Relaxed structures from a DFT study of an adlayer of CH3O on Hf/N-terminated HfN(100)

They can include metastable forms and reference structures, such as a clean host or a free molecule. Learned potentials proposed many of the starting structures, and made any amorphous part.

A slab (C12H36Hf40N40O12), relaxed in rev-vdW-DF2 with the first 40 atoms held:
140
Lattice="10.1277 0 0 0 10.1277 0 0 0 25" pbc="T T F"
N 0.01 0 6
Hf 5.074 0 6
N 3.048 1.013 6
Hf 8.112 1.013 6
Hf 1.023 2.026 6
N 6.087 2.026 6
Hf 4.061 3.038 6
N 9.125 3.038 6
N 2.035 4.051 6
Hf 7.099 4.051 6
Hf 0.01 5.064 6
N 5.074 5.064 6
Hf 3.048 6.077 6
N 8.112 6.077 6
N 1.023 7.089 6
Hf 6.087 7.089 6
N 4.061 8.102 6
Hf 9.125 8.102 6
Hf 2.035 9.115 6
N 7.099 9.115 6
Hf 0.01 0 8.265
N 5.074 0 8.265
Hf 3.048 1.013 8.265
N 8.112 1.013 8.265
N 1.023 2.026 8.265
Hf 6.087 2.026 8.265
N 4.061 3.038 8.265
Hf 9.125 3.038 8.265
Hf 2.035 4.051 8.265
N 7.099 4.051 8.265
N 0.01 5.064 8.265
Hf 5.074 5.064 8.265
N 3.048 6.077 8.265
Hf 8.112 6.077 8.265
Hf 1.023 7.089 8.265
N 6.087 7.089 8.265
Hf 4.061 8.102 8.265
N 9.125 8.102 8.265
N 2.035 9.115 8.265
Hf 7.099 9.115 8.265
Hf 8.073 1.038 10.539
Hf 1.015 2.018 10.521
Hf 4.061 3.011 10.538
Hf 7.083 4.036 10.542
Hf 0.01 5.064 10.522
Hf 3.064 6.091 10.542
Hf 6.086 7.116 10.538
Hf 9.132 8.11 10.522
Hf 2.074 9.089 10.539
Hf 5.074 -0.001 10.591
N 3.037 0.999 10.646
N 6.069 2.028 10.563
N 9.121 3.05 10.602
N 2.021 4.052 10.601
N 5.074 5.064 10.634
N 8.126 6.075 10.601
N 1.026 7.078 10.602
N 4.078 8.099 10.563
N 7.111 9.128 10.646
N 0.01 0 10.656
N 3.974 3.047 12.642
N 6.173 7.079 12.641
N 8.075 1.093 12.653
N 0.985 2.06 12.688
N 7.117 4.068 12.702
N 0.009 5.064 12.707
N 3.03 6.06 12.703
N 9.161 8.068 12.688
N 2.07 9.034 12.653
N 5.073 10.126 12.748
Hf 0.009 0 12.988
Hf 9.059 3.044 13.049
Hf 2.004 4.026 12.983
Hf 5.074 5.062 12.997
Hf 8.142 6.101 12.985
Hf 2.939 0.907 13.141
Hf 1.088 7.083 13.052
Hf 7.207 9.22 13.142
Hf 5.848 2.038 13.489
Hf 4.299 8.086 13.491
O 1.417 0.296 14.595
O 5.32 3.782 14.645
O 4.828 6.34 14.645
O 8.729 9.832 14.595
O 4.038 1.414 14.797
O 6.109 8.709 14.798
O 1.971 4.045 14.931
O 8.17 6.085 14.933
O 9.078 3.127 15.003
O 1.068 7 15.005
O 6.692 1.444 15.139
O 3.453 8.676 15.14
H 1.188 2.17 15.409
H 7.206 3.979 15.385
H 2.942 6.148 15.382
H 8.956 7.958 15.41
C 0.901 1.141 15.603
H 9.948 1.077 15.58
H 0.2 9.046 15.571
C 9.247 8.987 15.601
C 6.18 4.111 15.714
C 3.967 6.01 15.712
H 3.694 3.117 15.904
H 6.433 7.007 15.912
C 3.826 2.049 16.049
H 4.103 4.966 15.991
H 6.038 5.153 15.997
C 6.317 8.078 16.052
C 1.682 4.22 16.281
C 8.453 5.909 16.284
C 6.665 0.938 16.43
C 8.951 2.859 16.374
H 0.767 4.806 16.393
H 9.354 5.303 16.402
C 1.191 7.254 16.38
C 3.466 9.178 16.433
H 2.948 1.638 16.547
H 7.203 8.478 16.544
H 5.821 0.26 16.574
H 7.577 0.368 16.639
H 1.23 0.823 16.61
H 8.749 1.803 16.555
H 5.958 3.479 16.586
H 4.192 6.638 16.587
H 1.35 8.315 16.578
H 8.925 9.307 16.609
H 2.545 9.734 16.639
H 4.299 9.867 16.584
H 4.678 1.889 16.712
H 5.47 8.255 16.718
H 1.559 3.259 16.799
H 8.13 3.419 16.831
H 2.483 4.742 16.821
H 7.639 5.408 16.826
H 2.038 6.724 16.824
H 8.596 6.869 16.798
H 9.861 3.118 16.925
H 0.297 6.948 16.932
H 6.602 1.738 17.191
H 3.537 8.376 17.192

A slab (C12H36Hf40N40O12), relaxed in rev-vdW-DF2 with the first 40 atoms held:
140
Lattice="10.1277 0 0 0 10.1277 0 0 0 25" pbc="T T F"
N 0.01 0 6
Hf 5.074 0 6
N 3.048 1.013 6
Hf 8.112 1.013 6
Hf 1.023 2.026 6
N 6.087 2.026 6
Hf 4.061 3.038 6
N 9.125 3.038 6
N 2.035 4.051 6
Hf 7.099 4.051 6
Hf 0.01 5.064 6
N 5.074 5.064 6
Hf 3.048 6.077 6
N 8.112 6.077 6
N 1.023 7.089 6
Hf 6.087 7.089 6
N 4.061 8.102 6
Hf 9.125 8.102 6
Hf 2.035 9.115 6
N 7.099 9.115 6
Hf 0.01 0 8.265
N 5.074 0 8.265
Hf 3.048 1.013 8.265
N 8.112 1.013 8.265
N 1.023 2.026 8.265
Hf 6.087 2.026 8.265
N 4.061 3.038 8.265
Hf 9.125 3.038 8.265
Hf 2.035 4.051 8.265
N 7.099 4.051 8.265
N 0.01 5.064 8.265
Hf 5.074 5.064 8.265
N 3.048 6.077 8.265
Hf 8.112 6.077 8.265
Hf 1.023 7.089 8.265
N 6.087 7.089 8.265
Hf 4.061 8.102 8.265
N 9.125 8.102 8.265
N 2.035 9.115 8.265
Hf 7.099 9.115 8.265
Hf 8.069 1.03 10.515
Hf 1.032 2.028 10.522
N 6.065 2.031 10.545
Hf 7.068 4.046 10.536
Hf 0.021 5.067 10.531
Hf 6.087 7.105 10.538
Hf 9.133 8.099 10.518
Hf 2.075 9.091 10.531
N 0.011 0.003 10.645
Hf 5.073 0.005 10.591
N 3.038 1.002 10.648
Hf 4.056 3.019 10.563
N 9.12 3.053 10.589
N 2.025 4.055 10.614
N 5.069 5.06 10.641
Hf 3.067 6.077 10.559
N 8.13 6.072 10.603
N 1.032 7.076 10.609
N 4.079 8.096 10.575
N 7.112 9.122 10.639
N 8.048 1.086 12.632
N 6.178 7.062 12.632
N 2.054 9.055 12.645
N 5.079 0.005 12.728
N 1.002 2.075 12.687
N 3.965 3.05 12.671
N 7.098 4.078 12.701
N 0.021 5.065 12.727
N 3.033 6.048 12.732
N 9.163 8.057 12.68
Hf 9.044 3.025 12.917
Hf 0.016 0.006 12.979
Hf 5.085 5.053 13.033
Hf 8.14 6.093 13.046
Hf 1.086 7.098 13.019
Hf 2.934 0.904 13.13
Hf 2.003 4.026 13.129
Hf 7.228 9.213 13.083
Hf 4.318 8.082 13.463
Hf 5.863 2.011 13.558
O 1.369 0.331 14.602
O 8.746 9.855 14.562
O 5.294 3.763 14.691
O 4.868 6.373 14.672
O 6.179 8.632 14.716
O 4.086 1.338 14.773
O 9.041 3.135 14.849
O 8.062 6.155 15.001
O 1.008 7.016 14.967
O 2.059 3.999 15.113
O 3.454 8.68 15.093
O 6.729 1.495 15.225
H 9.027 7.973 15.311
H 1.235 2.2 15.415
H 7.143 3.929 15.543
H 2.992 6.376 15.525
C 0.894 1.191 15.623
H 9.93 1.207 15.63
C 9.207 9.007 15.588
C 4.008 6.048 15.742
H 0.155 9.139 15.703
C 6.1 4.07 15.812
H 4.005 4.973 15.848
H 9.97 4.582 15.899
C 3.982 1.755 16.113
C 9.378 3.685 16.071
H 5.943 5.098 16.102
C 5.973 8.956 16.066
H 5.419 9.89 16.14
H 4.027 2.838 16.158
C 7.685 6.418 16.325
C 0.8 6.862 16.336
H 8.292 0.962 16.444
H 6.642 6.738 16.362
C 3.03 8.885 16.401
H 1.978 9.185 16.407
C 7.313 1.45 16.49
C 2.075 3.982 16.526
H 10.121 6.148 16.533
H 8.725 9.246 16.55
H 1.247 0.853 16.614
H 3.045 1.415 16.553
H 5.399 8.165 16.564
H 6.929 9.057 16.585
H 4.81 1.353 16.712
H 9.936 2.972 16.694
H 5.826 3.431 16.662
H 8.496 3.964 16.659
H 4.37 6.499 16.682
H 1.71 6.515 16.841
H 8.293 7.208 16.779
H 0.526 7.803 16.833
H 7.465 2.446 16.911
H 1.818 2.995 16.924
H 3.058 4.23 16.945
H 1.364 4.689 16.949
H 3.615 9.663 16.905
H 7.802 5.533 16.967
H 3.128 7.976 17.013
H 6.69 0.9 17.217

A slab (C12H36Hf40N40O12), relaxed in rev-vdW-DF2 with the first 40 atoms held:
140
Lattice="10.1277 0 0 0 10.1277 0 0 0 25" pbc="T T F"
N 0.01 0 6
Hf 5.074 0 6
N 3.048 1.013 6
Hf 8.112 1.013 6
Hf 1.023 2.026 6
N 6.087 2.026 6
Hf 4.061 3.038 6
N 9.125 3.038 6
N 2.035 4.051 6
Hf 7.099 4.051 6
Hf 0.01 5.064 6
N 5.074 5.064 6
Hf 3.048 6.077 6
N 8.112 6.077 6
N 1.023 7.089 6
Hf 6.087 7.089 6
N 4.061 8.102 6
Hf 9.125 8.102 6
Hf 2.035 9.115 6
N 7.099 9.115 6
Hf 0.01 0 8.265
N 5.074 0 8.265
Hf 3.048 1.013 8.265
N 8.112 1.013 8.265
N 1.023 2.026 8.265
Hf 6.087 2.026 8.265
N 4.061 3.038 8.265
Hf 9.125 3.038 8.265
Hf 2.035 4.051 8.265
N 7.099 4.051 8.265
N 0.01 5.064 8.265
Hf 5.074 5.064 8.265
N 3.048 6.077 8.265
Hf 8.112 6.077 8.265
Hf 1.023 7.089 8.265
N 6.087 7.089 8.265
Hf 4.061 8.102 8.265
N 9.125 8.102 8.265
N 2.035 9.115 8.265
Hf 7.099 9.115 8.265
Hf 8.068 1.03 10.514
Hf 1.032 2.028 10.521
N 6.065 2.031 10.545
Hf 7.068 4.046 10.536
Hf 0.021 5.067 10.531
Hf 6.086 7.105 10.538
Hf 9.134 8.099 10.518
Hf 2.075 9.091 10.531
N 0.011 0.003 10.645
Hf 5.072 0.005 10.591
N 3.038 1.002 10.649
Hf 4.056 3.019 10.563
N 9.12 3.053 10.588
N 2.025 4.055 10.614
N 5.069 5.061 10.642
Hf 3.067 6.078 10.559
N 8.129 6.072 10.604
N 1.032 7.076 10.609
N 4.079 8.096 10.574
N 7.112 9.123 10.639
N 8.049 1.086 12.631
N 6.177 7.063 12.633
N 2.054 9.056 12.646
N 5.079 0.005 12.728
N 1.001 2.075 12.686
N 3.965 3.051 12.671
N 7.097 4.078 12.701
N 0.021 5.066 12.727
N 3.033 6.048 12.732
N 9.163 8.057 12.68
Hf 9.044 3.026 12.915
Hf 0.015 0.007 12.979
Hf 5.085 5.054 13.035
Hf 8.139 6.094 13.045
Hf 1.085 7.097 13.021
Hf 2.933 0.904 13.129
Hf 2.004 4.026 13.129
Hf 7.228 9.213 13.083
Hf 4.318 8.084 13.466
Hf 5.863 2.013 13.558
O 1.366 0.334 14.603
O 8.745 9.853 14.562
O 5.294 3.764 14.693
O 4.868 6.374 14.673
O 6.179 8.635 14.717
O 4.087 1.336 14.771
O 9.04 3.141 14.847
O 8.057 6.156 14.999
O 1.008 7.012 14.969
O 2.063 3.998 15.112
O 3.454 8.682 15.095
O 6.732 1.498 15.223
H 9.032 7.969 15.306
H 1.228 2.204 15.414
H 7.142 3.937 15.547
H 2.992 6.379 15.526
C 0.888 1.195 15.622
H 9.924 1.21 15.627
C 9.211 9.004 15.585
C 4.008 6.051 15.744
H 0.159 9.136 15.697
C 6.098 4.066 15.818
H 9.984 4.589 15.881
H 4.004 4.977 15.852
C 3.978 1.754 16.11
C 9.383 3.699 16.063
H 5.931 5.088 16.122
C 5.975 8.967 16.066
H 5.419 9.9 16.135
H 4.024 2.837 16.155
C 7.673 6.425 16.32
H 6.629 6.742 16.349
C 0.798 6.863 16.338
H 8.277 0.932 16.448
C 3.029 8.887 16.404
H 1.98 9.196 16.409
H 3.039 1.413 16.546
C 7.317 1.454 16.487
C 2.078 3.981 16.525
H 10.112 6.157 16.537
H 8.732 9.239 16.549
H 1.238 0.857 16.614
H 8.505 3.993 16.65
H 5.403 8.178 16.57
H 6.931 9.073 16.583
H 4.803 1.351 16.713
H 9.935 2.986 16.692
H 5.832 3.413 16.66
H 4.37 6.505 16.683
H 1.704 6.511 16.844
H 8.277 7.218 16.773
H 0.532 7.808 16.833
H 7.505 2.451 16.89
H 1.816 2.995 16.924
H 3.061 4.225 16.945
H 1.37 4.692 16.948
H 3.62 9.658 16.91
H 7.789 5.543 16.967
H 3.118 7.976 17.012
H 6.676 0.938 17.224

A slab (C12H36Hf40N40O12), relaxed in rev-vdW-DF2 with the first 40 atoms held:
140
Lattice="10.1277 0 0 0 10.1277 0 0 0 25" pbc="T T F"
N 0.01 0 6
Hf 5.074 0 6
N 3.048 1.013 6
Hf 8.112 1.013 6
Hf 1.023 2.026 6
N 6.087 2.026 6
Hf 4.061 3.038 6
N 9.125 3.038 6
N 2.035 4.051 6
Hf 7.099 4.051 6
Hf 0.01 5.064 6
N 5.074 5.064 6
Hf 3.048 6.077 6
N 8.112 6.077 6
N 1.023 7.089 6
Hf 6.087 7.089 6
N 4.061 8.102 6
Hf 9.125 8.102 6
Hf 2.035 9.115 6
N 7.099 9.115 6
Hf 0.01 0 8.265
N 5.074 0 8.265
Hf 3.048 1.013 8.265
N 8.112 1.013 8.265
N 1.023 2.026 8.265
Hf 6.087 2.026 8.265
N 4.061 3.038 8.265
Hf 9.125 3.038 8.265
Hf 2.035 4.051 8.265
N 7.099 4.051 8.265
N 0.01 5.064 8.265
Hf 5.074 5.064 8.265
N 3.048 6.077 8.265
Hf 8.112 6.077 8.265
Hf 1.023 7.089 8.265
N 6.087 7.089 8.265
Hf 4.061 8.102 8.265
N 9.125 8.102 8.265
N 2.035 9.115 8.265
Hf 7.099 9.115 8.265
Hf 8.075 1.025 10.523
Hf 1.035 1.995 10.513
Hf 4.068 3.002 10.549
Hf 7.062 4.043 10.541
Hf 0.001 5.075 10.513
Hf 3.066 6.098 10.526
Hf 6.085 7.104 10.546
Hf 9.136 8.108 10.529
Hf 5.068 0.014 10.616
N 3.048 0.998 10.595
N 6.073 2.029 10.558
N 9.117 3.05 10.591
N 2.026 4.052 10.58
N 5.066 5.063 10.641
N 8.117 6.075 10.613
N 1.026 7.085 10.605
N 4.08 8.109 10.609
Hf 2.072 9.109 10.555
N 0.012 10.124 10.644
N 7.107 9.119 10.675
N 8.082 1.075 12.646
N 1.009 2.039 12.66
N 3.993 3.021 12.656
N 7.09 4.059 12.712
N 0.008 5.078 12.693
N 3.035 6.082 12.662
N 6.136 7.031 12.667
N 9.166 8.068 12.692
N 2.023 9.073 12.681
N 5.089 0.048 12.777
Hf 9.061 3.035 12.923
Hf 2.002 3.99 12.906
Hf 0.023 0.023 13.028
Hf 8.139 6.095 13.031
Hf 5.013 5.084 13.063
Hf 1.086 7.071 13.054
Hf 7.226 9.205 13.103
Hf 2.997 0.838 13.39
Hf 4.274 8.054 13.406
Hf 5.903 2.1 13.502
O 8.752 9.848 14.619
O 1.302 0.454 14.691
O 5.309 3.818 14.689
O 4.426 6.378 14.746
O 6.169 8.502 14.736
O 9.192 3.23 14.849
O 2.094 3.998 14.825
O 3.502 9.104 14.918
O 4.04 1.592 14.971
O 8.203 6.253 14.982
O 1.157 7.005 15.012
O 6.815 1.652 15.167
H 7.28 3.883 15.302
H 9.227 7.993 15.346
H 6.371 5.374 15.431
C 6.309 4.303 15.556
H 9.957 1.435 15.742
H 1.405 2.247 15.687
H 0.036 4.774 15.717
C 9.251 9.031 15.66
H 5.473 0.001 15.759
C 0.909 1.281 15.777
C 6.032 9.222 15.946
H 0.159 9.296 15.869
C 9.581 3.897 16.001
H 3.634 3.973 16.139
C 2.598 4.298 16.08
C 4.654 6.471 16.139
H 2.574 5.367 16.238
H 1.943 8.872 16.222
C 2.959 9.25 16.201
H 7.013 9.482 16.334
C 4.2 1.804 16.358
C 8.023 6.485 16.354
C 1.1 6.904 16.406
H 5.642 6.87 16.359
H 2.915 0.164 16.485
H 8.275 1.068 16.486
C 7.344 1.647 16.456
H 4.862 2.654 16.534
H 7.439 7.396 16.52
H 6.054 4.076 16.607
H 8.712 4.215 16.591
H 4.572 5.501 16.63
H 3.904 7.123 16.587
H 8.68 9.166 16.592
H 1.167 0.812 16.743
H 0.055 3.255 16.663
H 0.662 5.954 16.729
H 5.514 8.633 16.712
H 3.234 2.013 16.835
H 7.575 2.659 16.808
H 4.641 0.944 16.876
H 2.016 3.811 16.886
H 7.498 5.659 16.853
H 8.976 6.596 16.875
H 2.094 6.969 16.863
H 0.502 7.71 16.856
H 3.562 8.745 16.971
H 6.645 1.211 17.191

A slab (C13H39Hf40N40O13), relaxed in rev-vdW-DF2 with the first 40 atoms held:
145
Lattice="10.1277 0 0 0 10.1277 0 0 0 25" pbc="T T F"
N 0.01 0 6
Hf 5.074 0 6
N 3.048 1.013 6
Hf 8.112 1.013 6
Hf 1.023 2.026 6
N 6.087 2.026 6
Hf 4.061 3.038 6
N 9.125 3.038 6
N 2.035 4.051 6
Hf 7.099 4.051 6
Hf 0.01 5.064 6
N 5.074 5.064 6
Hf 3.048 6.077 6
N 8.112 6.077 6
N 1.023 7.089 6
Hf 6.087 7.089 6
N 4.061 8.102 6
Hf 9.125 8.102 6
Hf 2.035 9.115 6
N 7.099 9.115 6
Hf 0.01 0 8.265
N 5.074 0 8.265
Hf 3.048 1.013 8.265
N 8.112 1.013 8.265
N 1.023 2.026 8.265
Hf 6.087 2.026 8.265
N 4.061 3.038 8.265
Hf 9.125 3.038 8.265
Hf 2.035 4.051 8.265
N 7.099 4.051 8.265
N 0.01 5.064 8.265
Hf 5.074 5.064 8.265
N 3.048 6.077 8.265
Hf 8.112 6.077 8.265
Hf 1.023 7.089 8.265
N 6.087 7.089 8.265
Hf 4.061 8.102 8.265
N 9.125 8.102 8.265
N 2.035 9.115 8.265
Hf 7.099 9.115 8.265
N 6.071 2.033 10.532
Hf 0.015 5.054 10.541
Hf 3.073 6.071 10.527
N 4.084 8.103 10.506
Hf 9.124 8.12 10.518
Hf 2.079 9.092 10.549
Hf 5.085 0.005 10.602
Hf 8.088 1.027 10.564
Hf 1.01 2.027 10.569
Hf 4.054 3.034 10.566
N 9.115 3.046 10.614
N 2.022 4.048 10.57
Hf 7.077 4.035 10.561
N 5.083 5.063 10.63
N 8.108 6.072 10.607
N 1.03 7.076 10.62
Hf 6.07 7.114 10.554
N 7.098 9.124 10.633
N 3.044 1.01 10.654
N 0.017 10.124 10.683
N 3.085 6.041 12.627
N 9.07 8.072 12.62
N 8.027 1.102 12.682
N 0.994 2.11 12.718
N 3.976 3.084 12.67
N 7.118 4.089 12.728
N 10.087 5.051 12.696
N 6.116 7.081 12.683
N 2.191 9.021 12.662
N 5.117 10.119 12.73
Hf 2.961 0.984 13.015
Hf 9.069 3.017 12.986
Hf 5.056 5.085 13.029
Hf 8.105 6.111 13.026
Hf 1.121 7.062 12.958
Hf 7.165 9.198 13.09
Hf 0.06 9.94 13.222
Hf 2.05 4.104 13.317
Hf 5.902 2.02 13.688
Hf 4.253 8.151 13.723
O 1.611 0.377 14.571
O 1.655 5.834 14.57
O 0.444 8.174 14.595
O 8.588 9.864 14.623
O 4.106 1.359 14.654
O 5.312 3.789 14.705
O 4.673 6.331 14.742
O 6.05 8.769 14.783
O 9.044 3.104 14.963
O 7.996 6.272 15.001
O 2.421 3.51 15.199
H 9.966 1.127 15.254
H 0.259 4.546 15.336
H 9.921 6.228 15.252
H 1.19 2.217 15.375
C 0.907 1.181 15.48
O 6.635 1.547 15.482
C 0.61 5.563 15.475
O 3.552 8.619 15.529
H 7.17 3.863 15.577
C 6.169 4.256 15.729
H 6.21 5.332 15.66
H 3.953 4.84 15.892
C 4.047 5.91 15.943
C 0.956 8.171 15.906
C 4.01 1.222 16.035
H 3.057 6.341 16.038
H 1.806 7.509 15.954
C 8.65 9.482 15.971
C 6.179 8.295 16.107
H 8.755 8.408 16.052
H 1.275 9.164 16.186
H 4.574 0.347 16.335
H 2.974 1.102 16.342
C 9.155 2.964 16.348
H 5.438 7.541 16.317
H 7.144 7.86 16.26
C 8.176 6.063 16.382
H 1.061 0.836 16.519
H 4.426 2.103 16.523
H 0.922 5.725 16.515
H 7.753 9.805 16.474
H 9.499 9.94 16.484
C 2.45 3.595 16.601
H 8.697 5.128 16.578
H 0.216 7.826 16.641
H 9.245 1.916 16.651
H 10.034 3.491 16.747
H 5.775 3.982 16.718
H 4.646 6.166 16.835
H 8.777 6.86 16.846
H 6.052 9.115 16.82
C 6.651 1.507 16.89
H 8.274 3.355 16.87
H 7.224 6.033 16.932
C 3.422 8.676 16.932
H 3.469 3.486 16.994
H 2.074 4.548 16.989
H 1.854 2.792 17.064
H 2.73 9.474 17.237
H 6.042 0.692 17.301
H 7.662 1.355 17.279
H 6.272 2.428 17.355
H 3.031 7.738 17.357
H 4.367 8.876 17.451

A slab (C13H39Hf40N40O13), relaxed in rev-vdW-DF2 with the first 40 atoms held:
145
Lattice="10.1277 0 0 0 10.1277 0 0 0 25" pbc="T T F"
N 0.01 0 6
Hf 5.074 0 6
N 3.048 1.013 6
Hf 8.112 1.013 6
Hf 1.023 2.026 6
N 6.087 2.026 6
Hf 4.061 3.038 6
N 9.125 3.038 6
N 2.035 4.051 6
Hf 7.099 4.051 6
Hf 0.01 5.064 6
N 5.074 5.064 6
Hf 3.048 6.077 6
N 8.112 6.077 6
N 1.023 7.089 6
Hf 6.087 7.089 6
N 4.061 8.102 6
Hf 9.125 8.102 6
Hf 2.035 9.115 6
N 7.099 9.115 6
Hf 0.01 0 8.265
N 5.074 0 8.265
Hf 3.048 1.013 8.265
N 8.112 1.013 8.265
N 1.023 2.026 8.265
Hf 6.087 2.026 8.265
N 4.061 3.038 8.265
Hf 9.125 3.038 8.265
Hf 2.035 4.051 8.265
N 7.099 4.051 8.265
N 0.01 5.064 8.265
Hf 5.074 5.064 8.265
N 3.048 6.077 8.265
Hf 8.112 6.077 8.265
Hf 1.023 7.089 8.265
N 6.087 7.089 8.265
Hf 4.061 8.102 8.265
N 9.125 8.102 8.265
N 2.035 9.115 8.265
Hf 7.099 9.115 8.265
N 6.071 2.032 10.533
Hf 0.015 5.053 10.541
Hf 3.073 6.071 10.527
N 4.083 8.103 10.506
Hf 9.123 8.119 10.518
Hf 2.079 9.091 10.549
Hf 5.085 0.005 10.602
Hf 8.087 1.027 10.564
Hf 1.01 2.027 10.569
Hf 4.053 3.034 10.566
N 9.115 3.046 10.614
N 2.022 4.048 10.57
Hf 7.077 4.035 10.561
N 5.083 5.063 10.63
N 8.108 6.072 10.608
N 1.03 7.075 10.62
Hf 6.07 7.114 10.555
N 7.098 9.124 10.633
N 3.044 1.01 10.655
N 0.017 10.124 10.684
N 3.085 6.042 12.627
N 9.069 8.072 12.62
N 8.028 1.102 12.681
N 0.994 2.112 12.718
N 3.974 3.085 12.67
N 7.118 4.088 12.729
N 10.087 5.051 12.697
N 6.116 7.08 12.683
N 2.19 9.021 12.663
N 5.117 10.117 12.73
Hf 2.958 0.984 13.016
Hf 9.069 3.015 12.989
Hf 5.055 5.086 13.029
Hf 8.104 6.11 13.028
Hf 1.122 7.061 12.957
Hf 7.165 9.198 13.091
Hf 0.06 9.938 13.219
Hf 2.05 4.103 13.319
Hf 5.901 2.02 13.685
Hf 4.254 8.151 13.723
O 1.606 0.379 14.571
O 1.656 5.834 14.571
O 0.445 8.173 14.594
O 8.589 9.866 14.622
O 4.105 1.359 14.653
O 5.311 3.789 14.705
O 4.672 6.332 14.743
O 6.051 8.767 14.786
O 9.044 3.102 14.966
O 7.995 6.271 15.002
O 2.42 3.509 15.201
H 9.964 1.12 15.268
H 0.257 4.546 15.333
H 9.921 6.229 15.252
H 1.184 2.217 15.38
C 0.905 1.179 15.487
O 6.635 1.546 15.477
C 0.61 5.562 15.475
O 3.551 8.622 15.528
H 7.168 3.86 15.58
C 6.167 4.254 15.73
H 6.209 5.33 15.661
H 3.95 4.84 15.892
C 4.046 5.91 15.944
C 0.955 8.17 15.905
C 4.011 1.227 16.034
H 3.057 6.343 16.04
H 1.805 7.508 15.955
H 8.749 8.401 16.042
C 8.648 9.476 15.967
C 6.176 8.294 16.11
H 1.273 9.163 16.186
H 4.573 0.351 16.337
H 2.974 1.109 16.343
H 5.431 7.544 16.32
H 7.139 7.855 16.268
C 9.155 2.967 16.352
C 8.175 6.061 16.383
H 1.069 0.834 16.524
H 4.429 2.109 16.518
H 0.921 5.723 16.515
H 7.751 9.8 16.47
H 9.498 9.928 16.485
C 2.447 3.596 16.604
H 8.698 5.127 16.578
H 0.214 7.824 16.639
H 9.254 1.921 16.659
H 10.032 3.501 16.748
H 5.771 3.98 16.719
H 4.646 6.163 16.836
H 8.774 6.859 16.847
H 6.05 9.115 16.822
C 6.654 1.505 16.886
H 8.272 3.355 16.872
H 7.224 6.029 16.933
C 3.42 8.681 16.931
H 3.466 3.485 16.998
H 2.074 4.551 16.989
H 1.849 2.795 17.067
H 2.726 9.478 17.234
H 6.042 0.692 17.297
H 7.665 1.351 17.271
H 6.279 2.428 17.351
H 3.03 7.744 17.358
H 4.363 8.884 17.45
